Relaxed structures from a DFT study of these cases:
- pseudomorphic Co on Ni(110)
- Co (P63/mmc)

They can include metastable forms and reference structures, such as a clean host or a free molecule. Learned potentials proposed many of the starting structures, and made any amorphous part.

A clean slab (Ni11, net moment 8.4 μB), relaxed in r2SCAN+rVV10 with the first 3 atoms held:
11
Lattice="2.4508 0 0 0 3.4659 0 0 0 34.3" pbc="T T F"
Ni 0 0 2
Ni 1.225 1.733 3.225
Ni 0 0 4.451
Ni 1.225 1.733 5.689
Ni 0 0 6.906
Ni 1.225 1.733 8.138
Ni 0 0 9.369
Ni 1.225 1.733 10.588
Ni 0 0 11.824
Ni 1.225 1.733 13.072
Ni 0 0 14.183

Whole layers (CoNi11, net moment 10.3 μB), relaxed in r2SCAN+rVV10 with the first 3 atoms held:
12
Lattice="2.4508 0 0 0 3.4659 0 0 0 34.3" pbc="T T F"
Ni 0 0 2
Ni 1.225 1.733 3.225
Ni 0 0 4.451
Ni 1.224 1.735 5.682
Ni 2.447 3.462 6.903
Ni 1.219 1.728 8.131
Ni 2.444 3.463 9.35
Ni 1.218 1.73 10.585
Ni 2.441 3.463 11.805
Ni 1.218 1.73 13.015
Ni 2.443 3.463 14.311
Co 1.195 1.73 15.398

A clean slab (Ni11, net moment 7.1 μB), relaxed in PBEsol with the first 3 atoms held:
11
Lattice="2.4489 0 0 0 3.4632 0 0 0 34.2732" pbc="T T F"
Ni 0 0 1.998
Ni 1.224 1.732 3.223
Ni 0 0 4.447
Ni 1.224 1.732 5.681
Ni 0 0 6.892
Ni 1.224 1.732 8.121
Ni 0 0 9.348
Ni 1.224 1.732 10.562
Ni 0 0 11.786
Ni 1.224 1.732 13.046
Ni 0 0 14.144

Whole layers (CoNi11, net moment 9 μB), relaxed in PBEsol with the first 3 atoms held:
12
Lattice="2.4489 0 0 0 3.4632 0 0 0 34.2732" pbc="T T F"
Ni 0 0 1.998
Ni 1.224 1.732 3.223
Ni 0 0 4.447
Ni 1.224 1.731 5.679
Ni 2.447 0 6.893
Ni 1.222 1.731 8.121
Ni 2.446 3.463 9.345
Ni 1.221 1.731 10.576
Ni 2.445 3.463 11.795
Ni 1.221 1.731 13.017
Ni 2.445 3.463 14.311
Co 1.22 1.731 15.366

A clean slab (Ni11, net moment 7.1 μB), relaxed in rev-vdW-DF2 with the first 3 atoms held:
11
Lattice="2.473 0 0 0 3.4973 0 0 0 34.6108" pbc="T T F"
Ni 0 0 2.018
Ni 1.236 1.749 3.255
Ni 0 0 4.491
Ni 1.236 1.749 5.738
Ni 0 0 6.96
Ni 1.236 1.749 8.201
Ni 0 0 9.441
Ni 1.236 1.749 10.666
Ni 0 0 11.904
Ni 1.236 1.749 13.176
Ni 0 0 14.289

Whole layers (CoNi11, net moment 9 μB), relaxed in rev-vdW-DF2 with the first 3 atoms held:
12
Lattice="2.473 0 0 0 3.4973 0 0 0 34.6108" pbc="T T F"
Ni 0 0 2.018
Ni 1.236 1.749 3.255
Ni 0 0 4.491
Ni 1.236 1.749 5.737
Ni 2.473 0 6.962
Ni 1.236 1.749 8.203
Ni 2.472 0 9.439
Ni 1.236 1.749 10.683
Ni 2.472 0 11.913
Ni 1.236 1.749 13.146
Ni 2.472 0 14.455
Co 1.235 1.749 15.52

A clean slab (Ni11, net moment 7.5 μB), relaxed in RPBE with the first 3 atoms held:
11
Lattice="2.5128 0 0 0 3.5536 0 0 0 35.1678" pbc="T T F"
Ni 0 0 2.051
Ni 1.256 1.777 3.307
Ni 0 0 4.563
Ni 1.256 1.777 5.832
Ni 0 0 7.072
Ni 1.256 1.777 8.335
Ni 0 0 9.596
Ni 1.256 1.777 10.839
Ni 0 0 12.101
Ni 1.256 1.777 13.39
Ni 0 0 14.514

Whole layers (CoNi11, net moment 9.4 μB), relaxed in RPBE with the first 3 atoms held:
12
Lattice="2.5128 0 0 0 3.5536 0 0 0 35.1678" pbc="T T F"
Ni 0 0 2.051
Ni 1.256 1.777 3.307
Ni 0 0 4.563
Ni 1.255 1.777 5.83
Ni 2.511 0 7.074
Ni 1.253 1.776 8.335
Ni 2.509 3.553 9.591
Ni 1.252 1.776 10.856
Ni 2.507 3.553 12.103
Ni 1.25 1.776 13.358
Ni 2.506 3.553 14.689
Co 1.25 1.776 15.762

Whole layers (Co2Ni11, net moment 10.4 μB), relaxed in PBEsol with the first 3 atoms held:
13
Lattice="2.4489 0 0 0 3.4632 0 0 0 34.2732" pbc="T T F"
Ni 0 0 1.998
Ni 1.224 1.732 3.223
Ni 0 0 4.447
Ni 1.225 1.732 5.679
Ni 0.001 0 6.89
Ni 1.226 1.732 8.12
Ni 0.003 0 9.342
Ni 1.228 1.732 10.568
Ni 0.004 0 11.799
Ni 1.229 1.732 13.021
Ni 0.004 0 14.243
Co 1.228 1.732 15.522
Co 0.003 0 16.592

Whole layers (Co2Ni11, net moment 10.4 μB), relaxed in rev-vdW-DF2 with the first 3 atoms held:
13
Lattice="2.473 0 0 0 3.4973 0 0 0 34.6108" pbc="T T F"
Ni 0 0 2.018
Ni 1.236 1.749 3.255
Ni 0 0 4.491
Ni 1.236 1.749 5.737
Ni 2.472 0 6.959
Ni 1.235 1.749 8.202
Ni 2.471 0 9.435
Ni 1.234 1.749 10.674
Ni 2.47 0 11.917
Ni 1.233 1.749 13.152
Ni 2.469 0 14.386
Co 1.232 1.749 15.678
Co 2.469 0 16.758

Whole layers (Co2Ni11, net moment 10.9 μB), relaxed in RPBE with the first 3 atoms held:
13
Lattice="2.5128 0 0 0 3.5536 0 0 0 35.1678" pbc="T T F"
Ni 0 0 2.051
Ni 1.256 1.777 3.307
Ni 0 0 4.563
Ni 1.256 1.777 5.829
Ni 2.512 0 7.071
Ni 1.256 1.777 8.334
Ni 2.512 0 9.588
Ni 1.256 1.777 10.845
Ni 2.512 0 12.109
Ni 1.256 1.777 13.365
Ni 2.512 0 14.617
Co 1.256 1.777 15.934
Co 0.002 0 17.023

Whole layers (Co2Ni11, net moment 12.3 μB), relaxed in r2SCAN+rVV10 with the first 3 atoms held:
13
Lattice="2.4508 0 0 0 3.4659 0 0 0 34.3" pbc="T T F"
Ni 0 0 2
Ni 1.225 1.733 3.225
Ni 0 0 4.451
Ni 1.225 1.733 5.686
Ni 0 0 6.909
Ni 1.225 1.733 8.13
Ni 0 0 9.365
Ni 1.225 1.733 10.582
Ni 0 0 11.815
Ni 1.225 1.733 13.024
Ni 0 0 14.298
Co 1.225 1.733 15.441
Co 1.225 0 16.836

Whole layers (Co2Ni11, net moment 12.2 μB), relaxed in r2SCAN+rVV10 with the first 3 atoms held:
13
Lattice="2.4508 0 0 0 3.4659 0 0 0 34.3" pbc="T T F"
Ni 0 0 2
Ni 1.225 1.733 3.225
Ni 0 0 4.451
Ni 1.225 1.732 5.681
Ni 0 3.466 6.901
Ni 1.225 1.732 8.129
Ni 0 3.465 9.351
Ni 1.227 1.732 10.576
Ni 2.45 3.465 11.808
Ni 1.225 1.732 13.034
Ni 0.009 3.465 14.254
Co 1.25 1.732 15.538
Co 2.339 3.465 16.659

Whole layers (Co2Ni11, net moment 12.2 μB), relaxed in r2SCAN+rVV10 with the first 3 atoms held:
13
Lattice="2.4508 0 0 0 3.4659 0 0 0 34.3" pbc="T T F"
Ni 0 0 2
Ni 1.225 1.733 3.225
Ni 0 0 4.451
Ni 1.225 1.733 5.687
Ni 0 0 6.905
Ni 1.225 1.733 8.136
Ni 0 0 9.362
Ni 1.225 1.733 10.587
Ni 0 0 11.806
Ni 1.225 1.733 13.071
Ni 0 0 14.194
Co 0 1.733 15.683
Co 1.225 0 16.637

Whole layers (Co2Ni11, net moment 12.2 μB), relaxed in r2SCAN+rVV10 with the first 3 atoms held:
13
Lattice="2.4508 0 0 0 3.4659 0 0 0 34.3" pbc="T T F"
Ni 0 0 2
Ni 1.225 1.733 3.225
Ni 0 0 4.451
Ni 1.226 1.733 5.682
Ni 0 0 6.902
Ni 1.226 1.733 8.13
Ni 2.45 0 9.353
Ni 1.224 1.733 10.579
Ni 0.002 0 11.81
Ni 1.227 1.733 13.036
Ni 2.442 0 14.256
Co 1.202 1.733 15.54
Co 0.12 0 16.662

Whole layers (Co2Ni11, net moment 12.3 μB), relaxed in r2SCAN+rVV10 with the first 3 atoms held:
13
Lattice="2.4508 0 0 0 3.4659 0 0 0 34.3" pbc="T T F"
Ni 0 0 2
Ni 1.225 1.733 3.225
Ni 0 0 4.451
Ni 1.225 1.733 5.688
Ni 0 0 6.904
Ni 1.225 1.733 8.137
Ni 0 0 9.361
Ni 1.225 1.733 10.59
Ni 0 0 11.807
Ni 1.225 1.733 13.082
Ni 0 0 14.19
Co 0 1.733 15.633
Co 0 0 17.019

Whole layers (Co3Ni11, net moment 12.2 μB), relaxed in PBEsol with the first 3 atoms held:
14
Lattice="2.4489 0 0 0 3.4632 0 0 0 34.2732" pbc="T T F"
Ni 0 0 1.998
Ni 1.224 1.732 3.223
Ni 0 0 4.447
Ni 1.224 1.732 5.682
Ni 0 0.001 6.894
Ni 1.225 1.733 8.126
Ni 0 0.002 9.349
Ni 1.225 1.733 10.575
Ni 0 0.002 11.806
Ni 1.225 1.734 13.03
Ni 0.001 0.002 14.267
Co 1.225 1.734 15.49
Co 0.001 0.002 16.75
Co 1.225 1.734 17.815

Whole layers (Co3Ni11, net moment 12.2 μB), relaxed in rev-vdW-DF2 with the first 3 atoms held:
14
Lattice="2.473 0 0 0 3.4973 0 0 0 34.6108" pbc="T T F"
Ni 0 0 2.018
Ni 1.236 1.749 3.255
Ni 0 0 4.491
Ni 1.236 1.749 5.739
Ni 0 0.001 6.962
Ni 1.236 1.75 8.206
Ni 0 0.001 9.441
Ni 1.237 1.75 10.679
Ni 0 0.001 11.922
Ni 1.237 1.75 13.159
Ni 0 0.002 14.407
Co 1.237 1.75 15.642
Co 0 0.001 16.913
Co 1.237 1.75 17.988

Whole layers (Co3Ni11, net moment 12.7 μB), relaxed in RPBE with the first 3 atoms held:
14
Lattice="2.5128 0 0 0 3.5536 0 0 0 35.1678" pbc="T T F"
Ni 0 0 2.051
Ni 1.256 1.777 3.307
Ni 0 0 4.563
Ni 1.256 1.777 5.831
Ni 0 0 7.072
Ni 1.256 1.777 8.337
Ni 0 0 9.591
Ni 1.257 1.777 10.848
Ni 0 0 12.11
Ni 1.257 1.777 13.367
Ni 0 0 14.636
Co 1.257 1.777 15.893
Co 0 0 17.182
Co 1.257 1.777 18.266

Whole layers (Co3Ni11, net moment 14.2 μB), relaxed in r2SCAN+rVV10 with the first 3 atoms held:
14
Lattice="2.4508 0 0 0 3.4659 0 0 0 34.3" pbc="T T F"
Ni 0 0 2
Ni 1.225 1.733 3.225
Ni 0 0 4.451
Ni 1.225 1.732 5.686
Ni 0 0.003 6.904
Ni 1.225 1.737 8.129
Ni 0 0.002 9.36
Ni 1.225 1.734 10.575
Ni 0 0.002 11.813
Ni 1.225 1.735 13.023
Ni 0 0.002 14.303
Co 1.225 1.735 15.433
Co 1.225 0.002 16.862
Co 1.225 1.735 18.274

Whole layers (Co3Ni11, net moment 13.7 μB), relaxed in r2SCAN+rVV10 with the first 3 atoms held:
14
Lattice="2.4508 0 0 0 3.4659 0 0 0 34.3" pbc="T T F"
Ni 0 0 2
Ni 1.225 1.733 3.225
Ni 0 0 4.451
Ni 1.225 1.731 5.686
Ni 2.45 0.004 6.903
Ni 1.224 1.737 8.131
Ni 2.449 0.002 9.357
Ni 1.223 1.735 10.58
Ni 2.447 0.003 11.808
Ni 1.222 1.735 13.036
Ni 2.446 0.002 14.267
Co 1.22 1.736 15.503
Co 2.445 0.002 16.768
Co 1.219 1.735 17.843

Whole layers (Co3Ni11, net moment 14 μB), relaxed in r2SCAN+rVV10 with the first 3 atoms held:
14
Lattice="2.4508 0 0 0 3.4659 0 0 0 34.3" pbc="T T F"
Ni 0 0 2
Ni 1.225 1.733 3.225
Ni 0 0 4.451
Ni 1.225 1.731 5.686
Ni 0 0.002 6.899
Ni 1.225 1.736 8.135
Ni 0 0.001 9.354
Ni 1.225 1.734 10.582
Ni 0 0.001 11.801
Ni 1.225 1.734 13.068
Ni 0 0.001 14.181
Co 0 1.734 15.637
Co 1.225 0.001 16.593
Co 1.225 1.734 18.019

Whole layers (Co3Ni11, net moment 14 μB), relaxed in r2SCAN+rVV10 with the first 3 atoms held:
14
Lattice="2.4508 0 0 0 3.4659 0 0 0 34.3" pbc="T T F"
Ni 0 0 2
Ni 1.225 1.733 3.225
Ni 0 0 4.451
Ni 1.225 1.731 5.686
Ni 0 0.002 6.9
Ni 1.225 1.736 8.135
Ni 0 0.001 9.354
Ni 1.225 1.734 10.584
Ni 0 0.002 11.8
Ni 1.225 1.734 13.07
Ni 0 0.001 14.181
Co 0 1.734 15.603
Co 0 0.001 17.11
Co 1.225 1.734 18.044

Whole layers (Co3Ni11, net moment 14.4 μB), relaxed in r2SCAN+rVV10 with the first 3 atoms held:
14
Lattice="2.4508 0 0 0 3.4659 0 0 0 34.3" pbc="T T F"
Ni 0 0 2
Ni 1.225 1.733 3.225
Ni 0 0 4.451
Ni 1.225 1.733 5.682
Ni 0 0 6.899
Ni 1.225 1.732 8.131
Ni 0 3.465 9.348
Ni 1.225 1.732 10.578
Ni 0 3.465 11.792
Ni 1.225 1.732 13.056
Ni 0 3.465 14.183
Co 0 1.732 15.608
Co 0 3.465 17.096
Co 0 1.732 18.482

Whole layers (CoNi11, net moment 10.3 μB), relaxed in r2SCAN+rVV10 with the first 3 atoms held:
12
Lattice="2.4508 0 0 0 3.4659 0 0 0 34.3" pbc="T T F"
Ni 0 0 2
Ni 1.225 1.733 3.225
Ni 0 0 4.451
Ni 1.225 1.733 5.679
Ni 2.45 0.001 6.898
Ni 1.224 1.734 8.127
Ni 2.449 0.001 9.344
Ni 1.224 1.735 10.58
Ni 2.449 0.003 11.792
Ni 1.223 1.736 13.017
Co 2.448 0.004 14.267
Ni 1.222 1.737 15.39

Whole layers (CoNi11, net moment 8.9 μB), relaxed in PBEsol with the first 3 atoms held:
12
Lattice="2.4489 0 0 0 3.4632 0 0 0 34.2732" pbc="T T F"
Ni 0 0 1.998
Ni 1.224 1.732 3.223
Ni 0 0 4.447
Ni 1.224 1.732 5.68
Ni 0 0 6.891
Ni 1.224 1.732 8.125
Ni 0 0 9.344
Ni 1.224 1.732 10.577
Ni 2.449 0 11.793
Ni 1.224 1.732 13.019
Co 2.449 0 14.26
Ni 1.224 1.732 15.378

Whole layers (CoNi11, net moment 8.9 μB), relaxed in rev-vdW-DF2 with the first 3 atoms held:
12
Lattice="2.473 0 0 0 3.4973 0 0 0 34.6108" pbc="T T F"
Ni 0 0 2.018
Ni 1.236 1.749 3.255
Ni 0 0 4.491
Ni 1.236 1.749 5.737
Ni 0 0 6.96
Ni 1.236 1.749 8.207
Ni 0 0 9.439
Ni 1.236 1.749 10.684
Ni 0 0 11.912
Ni 1.236 1.749 13.152
Co 0 0 14.401
Ni 1.236 1.749 15.537

Whole layers (CoNi11, net moment 9.3 μB), relaxed in RPBE with the first 3 atoms held:
12
Lattice="2.5128 0 0 0 3.5536 0 0 0 35.1678" pbc="T T F"
Ni 0 0 2.051
Ni 1.256 1.777 3.307
Ni 0 0 4.563
Ni 1.256 1.777 5.832
Ni 0 0 7.073
Ni 1.257 1.777 8.34
Ni 0 0 9.593
Ni 1.257 1.777 10.859
Ni 0 0 12.106
Ni 1.257 1.777 13.368
Co 0 0 14.636
Ni 1.257 1.777 15.786
